Relaxed crystal structures

Y2NiMnO6 (P21/c), relaxed in r2SCAN+U:
{"group": "P2_1/c", "cell": {"a": 5.225, "b": 5.543, "c": 9.104, "beta": 124.6}, "sites": [["Ni", "2a", 0, 0, 0], ["Mn", "2d", 0.5, 0, 0.5], ["Y", "4e", 0.2303, 0.0707, 0.7489], ["O", "4e", 0.1516, 0.1874, 0.4488], ["O", "4e", 0.2613, 0.7084, 0.444], ["O", "4e", 0.3638, 0.035, 0.2582]]}

CaNiAs2O7 (P21/c), relaxed in r2SCAN+U:
{"group": "P2_1/c", "cell": {"a": 7.338, "b": 8.93, "c": 9.3, "beta": 110.66}, "sites": [["Ca", "4e", 0.2438, 0.0636, 0.055], ["Ni", "4e", 0.3033, 0.0575, 0.6942], ["As", "4e", 0.0849, 0.7383, 0.7732], ["As", "4e", 0.4858, 0.6995, 0.0508], ["O", "4e", 0.0767, 0.6393, 0.6189], ["O", "4e", 0.1265, 0.2331, 0.6965], ["O", "4e", 0.1673, 0.5852, 0.2911], ["O", "4e", 0.2517, 0.6434, 0.9338], ["O", "4e", 0.3565, 0.1882, 0.5414], ["O", "4e", 0.4818, 0.083, 0.3028], ["O", "4e", 0.4965, 0.6191, 0.6003]]}

CaNiAs2O7 (P-1), relaxed in r2SCAN+U:
{"group": "P-1", "cell": {"a": 6.69, "b": 6.601, "c": 6.622, "alpha": 66.04, "beta": 82.7, "gamma": 84.58}, "sites": [["Ca", "2i", 0.2615, 0.3161, 0.5314], ["Ni", "2i", 0.1576, 0.786, 0.0313], ["As", "2i", 0.3196, 0.2393, 0.0637], ["As", "2i", 0.2329, 0.803, 0.5202], ["O", "2i", 0.1586, 0.1501, 0.9404], ["O", "2i", 0.5468, 0.2363, 0.9347], ["O", "2i", 0.2018, 0.437, 0.1392], ["O", "2i", 0.0999, 0.7015, 0.3847], ["O", "2i", 0.4052, 0.6035, 0.6296], ["O", "2i", 0.1204, 0.9046, 0.7007], ["O", "2i", 0.3624, 0.0369, 0.3346]]}

CaCoP2O7 (P-1), relaxed in r2SCAN+U:
{"group": "P-1", "cell": {"a": 6.579, "b": 6.399, "c": 6.427, "alpha": 67.7, "beta": 84.88, "gamma": 85.78}, "sites": [["Ca", "2i", 0.257, 0.3116, 0.5468], ["Co", "2i", 0.1694, 0.7737, 0.0231], ["P", "2i", 0.3121, 0.2267, 0.0798], ["P", "2i", 0.2435, 0.8069, 0.5084], ["O", "2i", 0.1613, 0.1468, 0.9564], ["O", "2i", 0.5193, 0.2492, 0.9591], ["O", "2i", 0.2112, 0.4171, 0.1442], ["O", "2i", 0.1051, 0.7104, 0.3897], ["O", "2i", 0.4121, 0.6336, 0.6004], ["O", "2i", 0.1428, 0.8961, 0.6815], ["O", "2i", 0.3484, 0.0261, 0.3233]]}

NiMnIn2O6 (P21/c), relaxed in HSE06:
{"group": "P2_1/c", "cell": {"a": 5.123, "b": 5.326, "c": 9.134, "beta": 123.99}, "sites": [["Ni", "2a", 0, 0, 0], ["Mn", "2d", 0.5, 0, 0.5], ["In", "4e", 0.2244, 0.0616, 0.7472], ["O", "4e", 0.1427, 0.1893, 0.4378], ["O", "4e", 0.2446, 0.7079, 0.4271], ["O", "4e", 0.3907, 0.0589, 0.2643]]}
